Relaxed structures: amorphous SiO2/HfO2 with an oxide layer of 50% Ho and 50% Mo

Each slab has the added oxide between SiO2 below and HfO2 above. Learned potentials melted, quenched and relaxed it. DFT then relaxed only its middle, for up to 12 steps.

A slab (Hf24Ho4Mo4O114Si24), relaxed in r2SCAN:
170
Lattice="10.5 0 0 0 10.5 0 0 0 30" pbc="T T F"
O 7.487 4.775 5.23
O 4.785 4.361 5.34
O 6.222 2.207 5.503
O 2.153 3.563 5.699
O 9.976 4.324 5.664
O 9.567 6.902 5.696
Si 6.265 3.812 5.789
O 1.538 8.068 5.916
O 0.274 1.742 5.989
Si 8.825 5.439 5.993
O 9.984 9.557 6.085
O 6.051 10.086 6.062
O 8.296 1.01 6.156
Si 0.625 3.317 6.234
Si 3.409 4.463 6.223
O 2.889 5.972 6.244
O 4.306 8.141 6.319
Si 10.488 8.053 6.434
Si 6.728 1.001 6.486
Si 9.77 0.587 6.577
Si 2.859 7.511 6.684
Si 5.507 8.925 7.066
O 6.395 3.799 7.409
O 8.242 5.737 7.48
O 6.797 7.999 7.504
O 0.604 3.731 7.788
O 3.838 4.085 7.756
O 6.477 1.127 8.114
O 0.049 7.833 8.085
O 9.853 0.628 8.184
Si 7.15 6.618 8.297
O 2.609 7.785 8.268
Si 5.287 4.387 8.418
O 4.895 9.647 8.384
O 5.663 5.964 8.485
Si 1.272 8.114 9.106
Si 5.793 0.244 9.274
Si 0.784 3.486 9.349
O 1.333 9.704 9.444
Si 0.234 0.401 9.523
O 0.98 1.875 9.68
O 1.983 4.536 9.714
O 7.639 6.885 9.803
O 5.273 3.726 9.878
O 7.06 10.287 10.208
O 4.856 1.145 10.255
O 10.048 3.999 10.298
O 1.162 7.06 10.345
O 9.736 10.305 10.677
O 8.645 1.98 10.794
Si 2.046 5.768 10.776
Si 4.824 2.614 10.95
O 3.54 6.341 11.007
Si 8.28 0.42 11.115
Si 7.23 6.788 11.369
O 3.303 2.848 11.476
Si 9.628 3.04 11.551
O 6.984 5.22 11.752
O 5.762 7.383 11.797
O 5.991 2.746 12.145
O 1.679 4.989 12.168
O 8.285 7.625 12.191
O 0.596 2.639 12.253
Si 4.316 6.898 12.31
Si 2.054 3.4 12.385
O 7.914 0.306 12.681
O 8.645 3.557 12.724
Si 7.05 3.979 12.75
O 3.679 8.253 12.939
O 4.212 5.717 13.473
Ho 7.891 8.866 13.797
O 2.708 3.338 13.865
O 5.761 9.791 13.927
O 3.328 0.199 14.001
Si 4.202 9.369 13.995
Ho 6.451 1.449 14.275
O 6.62 3.931 14.276
O 9.18 7.243 14.772
Mo 3.137 5.041 14.924
O 2.024 6.278 14.984
O 9.45 10.218 15.023
Ho 3.002 1.625 15.52
O 4.952 2.353 15.529
O 4.121 8.514 15.49
O 6.92 7.89 15.612
O 8.178 2.351 15.765
O 1.598 9.508 15.967
O 7.182 0.168 16.08
O 2.135 3.83 16.082
Mo 9.104 0.906 16.235
O 0.312 1.746 16.279
O 4.299 5.319 16.28
Mo 8.516 7.027 16.361
Ho 6.2 3.87 16.522
O 7.898 5.409 16.565
O 4.215 0.015 16.829
Mo 2.872 8.91 16.873
Hf 6.065 9.226 16.895
O 10.164 7.142 17.151
Hf 1.006 3.145 17.545
O 2.386 7.288 17.641
O 7.935 8.366 17.824
O 9.291 0.425 18.001
O 10.124 4.462 18.069
O 5.001 7.808 18.051
O 2.671 2.159 18.197
O 5.743 2.41 18.369
O 2.584 9.892 18.445
O 5.662 4.984 18.466
O 2.259 4.84 18.573
Hf 4.01 6.087 18.618
Hf 0.593 6.253 18.659
Hf 4.334 1.032 18.822
O 5.864 10.102 18.791
O 9.173 6.284 19.469
O 0.476 2.623 19.66
O 0.485 7.973 19.739
Hf 8.671 8.221 19.744
O 8.155 2.605 19.764
Hf 9.389 1.052 19.915
Hf 5.86 3.679 20.006
Hf 9.267 4.303 20.035
O 3.584 7.569 20.109
Hf 5.352 8.654 20.077
Hf 2.413 3.495 20.18
Hf 2.058 9.069 20.195
O 4.109 2.403 20.374
O 6.984 7.622 20.356
O 4.051 4.934 20.464
O 8.057 10.211 20.464
O 0.681 5.055 20.594
O 3.967 10.221 20.576
O 0.591 10.48 20.607
O 7.413 4.851 20.657
O 2.289 3.783 22.224
O 5.791 3.78 22.223
O 9.286 3.782 22.222
O 2.293 9.033 22.229
O 5.787 9.031 22.222
O 9.288 9.03 22.225
O 2.289 1.06 22.42
O 5.787 1.059 22.421
O 9.288 1.058 22.419
O 2.289 6.311 22.419
O 5.789 6.308 22.417
O 9.289 6.31 22.419
Hf 0.538 5.198 22.706
Hf 4.039 5.196 22.705
Hf 7.538 5.196 22.706
Hf 0.538 10.447 22.709
Hf 4.037 10.445 22.71
Hf 7.536 10.446 22.707
Hf 2.288 2.533 23.809
Hf 5.788 2.533 23.81
Hf 9.287 2.534 23.807
Hf 2.29 7.782 23.811
Hf 5.789 7.783 23.807
Hf 9.289 7.783 23.81
O 0.538 1.388 24.234
O 4.036 1.387 24.236
O 7.538 1.388 24.232
O 0.535 3.83 24.18
O 4.04 3.828 24.181
O 7.538 3.83 24.183
O 0.54 6.637 24.233
O 4.04 6.635 24.232
O 7.539 6.637 24.231
O 0.537 9.079 24.185
O 4.042 9.078 24.187
O 7.536 9.079 24.181

A slab (Hf24Ho4Mo4O114Si24), relaxed in r2SCAN:
170
Lattice="10.5 0 0 0 10.5 0 0 0 30" pbc="T T F"
O 8.751 1.072 5.178
O 0.899 1.515 5.295
O 9.747 3.645 5.386
O 7.981 8.925 5.456
O 6.188 0.344 5.656
O 3.649 1.097 5.71
O 9.071 6.394 5.662
Si 9.928 2.061 5.766
Si 7.746 10.481 5.896
O 7.373 4.471 6.035
Si 8.949 4.845 6.168
Si 2.13 1.106 6.294
Si 8.864 7.868 6.338
O 10.311 8.581 6.417
Si 5.07 1.144 6.508
O 5.533 2.681 6.675
O 1.906 10.106 6.87
Si 6.373 3.944 7.185
O 9.815 1.931 7.395
O 2.064 2.247 7.427
O 8.029 0.079 7.501
O 5.334 5.141 7.526
Si 0.784 9.171 7.554
O 9.45 4.824 7.724
O 8.181 7.773 7.822
O 4.922 0.519 8.009
O 1.421 7.861 8.239
Si 9.256 0.728 8.334
O 7.304 3.575 8.479
O 10.433 10.126 8.566
O 3.167 4.187 8.676
Si 4.35 5.271 8.795
Si 2.384 2.801 8.89
O 3.718 6.763 8.874
Si 8.527 4.519 9.032
Si 2.288 7.248 9.433
Si 7.9 7.49 9.394
Si 4.605 0.865 9.589
O 7.944 5.905 9.585
O 8.75 1.252 9.741
O 3.3 1.786 9.697
O 1.065 3.011 9.729
O 5.216 4.884 10.084
O 6.474 7.868 10.128
O 1.552 6.044 10.232
O 5.804 1.646 10.337
O 9.318 3.964 10.307
O 9.02 8.266 10.292
O 2.555 8.342 10.552
O 4.231 10.167 10.585
Si 0.154 3.37 10.986
Si 8.838 1.349 11.351
Si 3.552 9.096 11.564
Si 5.002 4.914 11.677
Si 6.219 7.609 11.744
O 10.253 2.013 11.77
Si 1.888 5.594 11.77
Si 8.9 8.81 11.828
Si 6.094 2.066 11.885
O 7.695 2.308 11.94
O 8.628 10.384 11.939
O 0.886 4.355 12.034
O 3.43 5.167 11.956
O 5.986 6.074 12.21
O 4.827 8.316 12.178
O 5.429 3.502 12.312
O 7.587 8.099 12.485
O 10.313 8.6 12.553
O 1.633 6.787 12.809
O 2.474 9.341 12.791
O 5.662 1.072 13.053
Si 1.251 8.311 13.197
O 3.47 2.6 14.699
O 1.046 8.276 14.817
Ho 5.617 1.895 14.979
O 3.34 6.439 15.213
O 1.219 0.814 15.321
O 0.671 5.594 15.64
Mo 2.453 1.864 15.945
Mo 1.879 6.901 15.896
O 6.886 3.515 16.017
O 6.837 0.404 16.123
O 8.171 8.481 16.201
O 4.192 0.854 16.28
O 1.657 3.299 16.659
O 2.387 8.741 16.858
O 8.815 5.627 17.083
Mo 7.501 9.661 17.197
Mo 7.396 4.511 17.385
O 6.05 5.622 17.423
Ho 0.597 9.98 17.353
O 9.197 3.261 17.53
Hf 0.177 4.567 17.469
O 9.054 0.102 17.621
O 5.688 8.961 17.574
Hf 3.886 9.809 17.608
O 2.238 0.896 17.718
O 1.892 6.349 17.662
O 6.973 3.357 18.948
O 7.746 8.544 19.048
O 0.341 8.356 19.13
Ho 9.111 1.849 19.211
O 0.692 3.206 19.156
Ho 5.641 7.118 19.221
O 3.648 8.409 19.194
O 7.133 0.635 19.289
O 0.153 5.697 19.302
O 4.094 0.436 19.362
O 0.473 0.532 19.387
O 3.894 2.989 19.371
O 7.571 5.876 19.423
O 3.8 5.848 19.465
Hf 2.127 7.051 19.623
Hf 2.171 1.878 19.693
Hf 9.152 7.149 19.726
Hf 5.596 1.909 19.796
O 9.061 3.381 20.834
Hf 7.415 9.78 20.847
Hf 0.351 4.389 20.924
Hf 3.902 4.482 20.902
Hf 7.361 4.551 20.928
O 5.692 8.631 20.874
Hf 0.348 9.713 20.917
Hf 3.907 9.612 20.951
O 2.08 8.557 21.108
O 2.128 3.316 21.198
O 5.692 3.311 21.203
O 9.142 8.536 21.174
O 2.204 0.603 21.314
O 9.102 0.562 21.285
O 5.648 5.828 21.319
O 2.004 5.854 21.298
O 5.624 0.626 21.399
O 9.172 5.883 21.399
O 0.384 4.715 23.02
O 3.876 4.707 23.017
O 7.378 4.709 23.015
O 0.377 9.964 23.015
O 3.878 9.96 23.012
O 7.382 9.958 23.013
O 0.38 1.992 23.206
O 3.879 1.985 23.209
O 7.381 1.985 23.209
O 0.381 7.241 23.209
O 3.879 7.234 23.211
O 7.381 7.235 23.21
Hf 2.127 0.874 23.495
Hf 5.629 0.872 23.497
Hf 9.131 0.873 23.498
Hf 2.129 6.122 23.503
Hf 5.629 6.121 23.5
Hf 9.132 6.124 23.499
Hf 0.38 3.458 24.601
Hf 3.879 3.457 24.6
Hf 7.38 3.456 24.598
Hf 0.381 8.71 24.599
Hf 3.88 8.708 24.597
Hf 7.381 8.708 24.598
O 2.128 2.309 25.024
O 5.63 2.308 25.023
O 9.132 2.309 25.026
O 5.628 4.75 24.973
O 2.13 4.752 24.98
O 9.127 4.75 24.97
O 2.13 7.562 25.027
O 5.63 7.56 25.023
O 9.131 7.559 25.026
O 2.128 10.003 24.968
O 5.629 10 24.969
O 9.128 10.001 24.973

A slab (Hf24Ho4Mo4O114Si24), relaxed in r2SCAN:
170
Lattice="10.5 0 0 0 10.5 0 0 0 31" pbc="T T F"
O 8.5 3.417 5.338
O 6.526 1.433 5.857
Si 7.221 2.867 6.258
O 3.839 0.305 6.426
O 5.876 3.805 6.471
Si 9.366 3.855 6.728
Si 5.399 0.698 6.823
O 0.466 3.497 6.948
O 9.153 5.465 6.88
O 6.089 9.77 7.091
O 1.533 9.385 7.277
Si 2.679 0.043 7.574
O 8.234 2.994 7.61
O 3.312 3.668 7.571
O 7.688 7.738 7.668
O 1.906 1.447 7.806
Si 4.943 3.433 7.781
Si 1.785 3.06 7.873
O 5.182 1.82 8.013
Si 8.811 6.591 8.001
O 10.291 7.312 8.193
Si 6.584 8.789 8.258
Si 1.046 8.331 8.456
O 2.461 7.602 8.9
O 5.242 8.067 8.881
O 3.459 9.999 8.92
O 5.672 4.279 8.961
O 8.081 5.749 9.198
O 7.314 9.8 9.307
O 1.367 3.552 9.369
Si 3.756 8.474 9.452
O 0.505 9.265 9.67
Si 7.048 4.646 9.82
O 8.073 3.468 10.185
O 10.244 1.956 10.646
Si 1.148 2.789 10.782
Si 7.688 10.137 10.853
O 3.563 8.408 11.047
O 2.519 1.969 11.054
O 7.682 1.212 11.176
Si 8.754 2.412 11.165
O 6.429 5.128 11.23
Si 0.119 9.097 11.235
O 9.104 9.629 11.315
O 4.629 0.6 11.723
O 10.447 7.515 11.655
O 4.104 6.007 11.854
O 6.6 9.451 11.852
Si 3.738 1.937 12.125
O 4.591 3.342 12.104
O 0.958 3.742 12.086
O 1.084 9.858 12.245
Si 5.212 4.857 12.27
Si 3.671 7.467 12.346
O 8.99 3.042 12.652
Si 5.352 10.018 12.681
Si 9.752 7.059 13.058
Si 10.259 3.922 13.184
O 9.927 5.473 13.238
O 4.755 8.468 13.188
O 8.228 7.447 13.267
O 2.493 7.248 13.408
O 3.206 1.521 13.585
O 5.732 5.341 13.709
Ho 1.665 0.112 14.11
O 5.621 0.19 14.13
Ho 6.45 7.209 14.203
O 0.105 7.797 14.25
O 0.201 3.448 14.67
Si 1.608 7.549 14.737
O 0.022 0.852 15.114
O 4.557 3.01 15.141
Mo 4.727 1.369 15.41
O 2.16 8.907 15.435
Si 10.397 2.27 15.789
O 1.644 6.346 15.843
O 3.2 0.625 16.095
O 8.641 5.368 16.095
O 6.284 7.009 16.398
O 5.961 1.323 16.645
O 9.029 2.621 16.557
O 6.15 4.146 16.694
O 9.301 7.851 16.912
O 0.944 2.645 17.052
Mo 7.216 5.381 17.1
O 3.499 7.489 17.335
Si 2.028 6.792 17.376
Hf 2.695 9.6 17.533
O 8.424 10.28 17.518
Ho 10.219 4.505 17.601
O 0.707 10.458 17.735
O 4.748 9.63 17.829
O 1.191 8.092 17.865
Mo 9.744 9.176 17.869
Ho 7.686 1.808 18.075
Hf 5.386 7.713 18.103
O 1.728 5.516 18.285
O 8.137 4.186 18.415
O 7.094 6.512 18.703
O 4.699 5.757 18.755
O 2.933 0.803 18.913
Hf 1.003 1.643 18.889
O 9.503 1.497 19.498
O 0.374 3.519 19.547
O 9.88 5.767 19.541
O 9.573 8.812 19.612
O 6.201 1.199 19.709
O 3.083 8.886 19.726
O 6.006 8.758 19.77
Hf 4.616 10.404 19.864
O 3.105 3.832 20.041
O 6.185 3.928 20.13
Hf 8.063 5.354 20.193
Hf 1.26 5.237 20.334
Mo 4.617 5.052 20.368
O 3.156 6.185 20.948
O 1.198 1.55 21.052
O 5.702 6.255 21.224
Hf 6.233 2.327 21.447
Hf 9.738 2.452 21.351
O 8.23 6.947 21.406
O 0.868 6.953 21.351
O 4.377 1.296 21.465
Hf 2.656 8.133 21.496
Hf 9.832 8.275 21.531
Hf 2.809 2.581 21.631
Hf 6.537 8.134 21.582
O 8.497 4.108 21.708
O 8.021 1.602 21.779
O 4.596 9.095 21.933
O 1.183 4.026 22.011
O 1.081 9.339 22.021
O 4.589 3.867 22.067
O 8.094 9.338 22.056
O 2.861 2.821 23.661
O 6.358 2.825 23.664
O 9.864 2.828 23.659
O 2.863 8.072 23.652
O 6.362 8.076 23.656
O 9.862 8.078 23.66
O 6.364 0.104 23.849
O 9.864 0.104 23.846
O 2.862 5.347 23.848
O 2.864 0.099 23.855
O 6.364 5.351 23.851
O 9.861 5.355 23.858
Hf 1.109 4.236 24.143
Hf 4.612 4.232 24.142
Hf 8.113 4.239 24.145
Hf 1.113 9.486 24.138
Hf 4.614 9.486 24.139
Hf 8.114 9.487 24.139
Hf 2.863 1.57 25.245
Hf 6.364 1.569 25.244
Hf 9.864 1.571 25.241
Hf 2.864 6.82 25.236
Hf 6.364 6.823 25.239
Hf 9.863 6.825 25.245
O 1.109 2.863 25.617
O 4.609 2.865 25.621
O 8.115 2.863 25.615
O 1.115 8.115 25.611
O 4.612 8.115 25.61
O 8.112 8.117 25.613
O 1.112 0.421 25.667
O 4.616 0.423 25.666
O 8.114 0.422 25.667
O 1.115 5.674 25.669
O 4.613 5.673 25.662
O 8.111 5.675 25.673

A slab (Hf24Ho4Mo4O114Si24), relaxed in r2SCAN:
170
Lattice="10.5 0 0 0 10.5 0 0 0 30" pbc="T T F"
O 1.021 2.878 5.348
O 8.848 3.365 5.328
O 9.662 0.844 5.478
O 3.728 3.622 5.513
O 1.872 5.429 5.535
O 8.934 8.699 5.475
O 8.555 5.945 5.557
O 5.6 1.878 5.816
O 6.349 4.383 5.81
Si 10.038 2.383 5.868
Si 2.183 3.877 5.943
Si 7.954 4.515 6.074
O 3.03 7.819 6.162
Si 8.817 10.15 6.21
Si 5.149 3.364 6.261
Si 9.135 7.288 6.277
O 4.617 9.996 6.33
O 7.244 10.468 6.327
Si 1.817 6.752 6.49
O 0.26 7.228 6.454
Si 5.798 0.552 6.707
Si 4.233 8.568 6.997
O 5.679 7.827 7.192
O 10.024 2.492 7.496
O 2.139 3.711 7.564
O 8.223 7.359 7.636
O 8.171 4.303 7.689
O 9.385 9.998 7.711
O 4.959 3.397 7.889
O 2.187 6.271 8.001
O 5.723 0.973 8.289
Si 9.48 3.697 8.438
Si 6.803 7.678 8.361
O 0.044 4.913 8.54
O 3.749 8.803 8.511
O 1.15 9.013 8.509
Si 1.66 4.864 8.597
Si 5.445 2.366 9.036
Si 10.202 9.527 8.992
O 6.427 6.402 9.306
O 6.912 8.944 9.37
Si 2.496 9.029 9.522
O 10.365 0.388 9.858
O 6.79 2.773 9.873
O 9.452 3.131 9.933
O 4.27 2.273 10.125
O 2.203 4.497 10.063
O 9.363 8.642 10.067
O 2.345 0.021 10.301
O 2.573 7.991 10.719
Si 7.863 8.862 10.72
Si 6.538 6.314 10.93
Si 0.942 0.382 11.042
O 7.273 4.918 11.342
Si 9.912 2.92 11.446
Si 7.05 3.337 11.373
O 7.613 7.42 11.445
Si 2.046 4.286 11.635
O 0.557 1.812 11.723
Si 4.321 2.23 11.739
O 5.16 6.511 11.679
O 7.446 9.977 11.795
O 0.361 4.189 11.982
O 8.435 2.788 12.149
O 5.731 2.955 12.243
O 3.009 3.114 12.194
O 0.673 9.816 12.232
O 4.407 0.764 12.334
O 2.255 5.604 12.507
Ho 3.485 7.395 12.526
Ho 5.976 10.349 13.337
Ho 0.481 5.731 13.746
Si 0.955 9.366 13.741
O 1.319 7.802 13.827
O 4.222 8.977 13.99
O 9.061 6.775 14.149
O 4.276 5.936 14.424
O 2.056 10.351 14.43
O 7.157 1.864 14.54
O 6.619 7.947 14.469
O 9.528 4.014 14.564
O 10.03 9.698 14.582
O 7.024 4.765 14.672
Mo 7.534 6.583 14.94
Si 3.539 9.995 15.064
O 4.722 0.641 15.171
Mo 8.078 3.238 15.162
O 1.768 4.777 15.184
Mo 3.427 5.15 15.697
O 9.525 1.81 15.846
Mo 9.72 0.072 16.159
O 4.294 3.664 16.226
O 3.231 9.682 16.621
Ho 5.467 1.879 16.723
O 7.852 6.619 16.685
O 8.209 9.966 16.828
O 7.483 3.264 16.896
O 3.244 6.37 16.963
O 0.553 10.149 17.165
Hf 2.423 9.762 18.428
O 6.76 1.145 18.478
O 4.214 1.658 18.467
O 1.432 7.994 18.528
O 1.689 1.294 18.724
O 1.507 4.69 18.664
O 9.181 4.685 18.674
O 9.313 8.327 18.715
O 9.303 1.252 18.754
O 3.99 4.667 18.846
Hf 8.192 6.59 18.762
O 3.879 8.293 18.842
Hf 8.118 2.899 18.977
Hf 2.777 6.46 19.007
O 6.817 8.165 19.025
Hf 2.674 3.022 19.117
Hf 7.976 9.941 19.076
O 6.687 5.564 19.415
Hf 0.241 1.18 20.224
Hf 5.334 1.253 20.152
O 6.519 2.998 20.203
Hf 0.122 4.736 20.194
Hf 0.182 8.186 20.205
Hf 5.272 4.66 20.314
Hf 5.225 8.464 20.258
O 1.258 9.896 20.27
O 1.331 6.445 20.514
O 6.53 10.123 20.5
O 1.255 2.998 20.56
O 9.238 6.498 20.613
O 4.017 10.139 20.62
O 3.976 2.91 20.743
O 9.247 3.006 20.674
O 4.211 6.534 20.68
O 9.252 10.012 20.694
O 10.421 1.262 22.35
O 5.174 1.265 22.369
O 5.171 4.764 22.368
O 10.421 4.757 22.353
O 5.174 8.259 22.368
O 10.421 8.263 22.351
O 7.892 4.76 22.547
O 7.893 8.258 22.544
O 2.646 1.261 22.556
O 7.892 1.258 22.553
O 2.647 4.758 22.559
O 2.648 8.263 22.558
Hf 9.01 3.01 22.831
Hf 9.012 6.509 22.831
Hf 9.01 10.009 22.83
Hf 3.764 3.009 22.855
Hf 3.764 6.511 22.852
Hf 3.762 10.012 22.851
Hf 1.169 1.259 23.939
Hf 1.173 4.756 23.941
Hf 6.429 4.759 23.948
Hf 1.173 8.26 23.939
Hf 6.43 8.256 23.946
Hf 6.428 1.257 23.951
O 5.134 3.013 24.328
O 10.379 3.008 24.306
O 5.133 6.511 24.328
O 10.38 6.51 24.306
O 5.133 10.012 24.323
O 10.377 10.015 24.305
O 2.321 3.006 24.376
O 7.577 3.01 24.364
O 2.319 6.509 24.368
O 7.577 6.509 24.362
O 2.318 10.009 24.372
O 7.576 10.003 24.364

A slab (Hf24Ho4Mo4O114Si24), relaxed in r2SCAN:
170
Lattice="10.5 0 0 0 10.5 0 0 0 30" pbc="T T F"
O 0.058 4.29 5.099
O 0.013 8.662 5.091
O 9.067 2.102 5.208
O 8.322 10.027 5.17
O 1.52 6.485 5.342
O 8.272 7.332 5.365
O 2.578 8.879 5.431
O 6.614 1.457 5.489
O 2.605 4.09 5.465
O 8.034 4.657 5.562
Si 9.034 8.709 5.741
Si 8.101 0.973 5.844
Si 9.26 3.594 5.768
Si 1.323 4.971 5.839
Si 1.286 8.006 5.82
O 4.25 2.17 5.949
O 4.821 10.1 5.855
O 4.728 7.453 5.986
Si 5.319 1.043 6.345
O 4.949 4.838 6.287
Si 3.943 8.838 6.281
Si 3.852 3.66 6.377
Si 8.076 6.075 6.369
Si 5.199 6.271 6.991
O 6.773 6.34 7.253
O 9.481 3.463 7.385
O 1.049 8.034 7.432
O 9.126 8.83 7.365
O 8.233 0.871 7.467
O 1.112 4.947 7.467
O 9.29 6.03 7.45
O 5.707 0.946 7.935
O 3.523 3.583 7.937
O 3.565 8.89 7.86
Si 10.117 4.784 8.089
O 4.507 6.543 8.439
Si 10.39 8.672 8.368
Si 7.152 0.854 8.686
O 1.491 1.993 8.714
O 0.379 10.097 8.958
Si 3.828 7.872 9.086
Si 2.759 2.934 9.159
O 7.352 2.155 9.637
O 10.052 7.714 9.613
Si 0.699 0.976 9.714
O 10.047 4.694 9.669
O 7.343 10.069 9.685
O 2.607 7.319 10.002
O 3.732 1.995 10.069
O 2.287 4.144 10.133
O 4.649 8.802 10.121
O 9.851 1.677 10.22
Si 8.428 2.091 10.854
O 1.65 0.752 11.016
Si 9.684 4.686 11.249
Si 9.856 7.652 11.224
Si 7.568 9.857 11.309
Si 3.065 1.439 11.452
O 8.555 3.555 11.524
O 9.24 6.196 11.626
Si 2.392 7.225 11.603
O 8.794 8.828 11.586
Si 2.095 4.21 11.735
Si 4.605 9.273 11.671
O 7.974 0.867 11.849
O 0.872 7.711 11.865
O 4.005 0.25 12.011
O 6.192 9.329 12.008
O 0.514 4.244 12.071
O 2.656 5.703 12.207
O 2.781 2.831 12.339
O 3.56 8.142 12.384
O 6.355 2.179 13.783
O 5.917 7.163 13.952
O 1.311 0.411 14.061
O 10.387 8.578 14.164
O 7.572 10.025 14.265
O 9.099 2.277 14.466
Mo 7.579 1.347 14.591
Ho 4.105 7.204 14.87
Mo 0.704 9.711 15.109
Hf 6.754 8.402 15.188
O 4.409 4.623 15.331
O 4.9 9.189 15.299
O 1.829 3.476 15.402
O 4.084 1.64 15.558
O 8.552 7.1 15.82
O 2.19 8.713 15.755
O 9.684 0.04 15.922
Mo 3.469 3.232 15.929
Ho 0.018 2.411 16.188
O 7.683 4.559 16.287
O 7.197 1.363 16.363
O 5.517 7.018 16.568
Ho 3.513 10.194 16.665
O 1.481 0.762 16.778
O 10.275 4.756 16.801
Mo 8.752 5.796 16.958
O 7.153 9.003 17.177
Ho 5.763 4.882 17.337
Hf 8.384 0.026 17.518
O 3.919 3.415 17.69
O 9.461 1.815 18.098
O 1.171 2.947 18.323
O 7.407 6.071 18.311
O 4.793 9.709 18.327
Hf 5.808 7.921 18.528
O 9.922 9.523 18.544
O 1.963 6.347 18.617
O 9.84 6.546 18.595
Hf 1.008 0.906 18.778
O 6.35 3.06 18.81
O 4.835 6.062 18.829
Hf 0.606 4.712 18.867
O 2.11 9.511 18.962
Hf 0.84 7.95 19.285
O 7.759 0.517 19.398
O 2.967 1.31 19.359
Hf 4.502 2.62 19.622
O 9.223 4.275 19.577
Hf 8.05 2.617 19.718
O 7.442 8.171 19.777
Hf 3.375 6.154 20.23
O 4.396 8.024 20.156
Hf 3.82 9.95 20.218
Hf 8.294 6.265 20.319
Hf 8.842 9.663 20.451
O 0.041 0.515 20.597
O 5.185 1.012 20.616
O 4.167 4.22 20.639
O 1.511 4.789 20.653
O 9.897 7.981 20.793
O 6.931 4.846 20.928
O 1.847 7.514 21.002
O 7.576 2.123 21.634
O 10.13 2.671 21.945
O 2.609 10.378 21.863
O 9.716 5.813 21.98
O 7.567 6.988 22.096
O 4.15 6.202 22.212
O 7.739 9.819 22.152
O 5.055 9.577 22.293
Hf 0.944 1.026 22.493
Hf 0.658 4.371 22.458
Hf 5.642 4.684 22.479
Hf 6.084 0.922 22.561
O 4.947 2.762 22.634
Hf 0.55 7.633 22.715
O 0.092 9.602 22.829
O 1.971 2.922 22.985
Hf 6.221 8.106 23.241
Hf 8.641 2.607 23.403
O 7.275 4.103 23.525
O 1.586 5.828 23.464
Hf 8.43 5.915 23.621
Hf 3.429 9.742 23.696
O 6.152 6.178 23.927
O 2.133 8.156 23.922
Hf 8.814 9.886 23.862
O 9.962 1.158 24.014
O 9.738 4.296 24.046
Hf 3.44 6.415 24.027
O 7.464 1.064 24.069
Hf 3.557 2.513 24.066
O 9.513 7.575 24.107
O 2.235 0.805 24.226
O 4.748 0.823 24.187
O 3.887 4.463 24.541
O 4.518 8.128 24.46
O 7.28 8.864 24.634
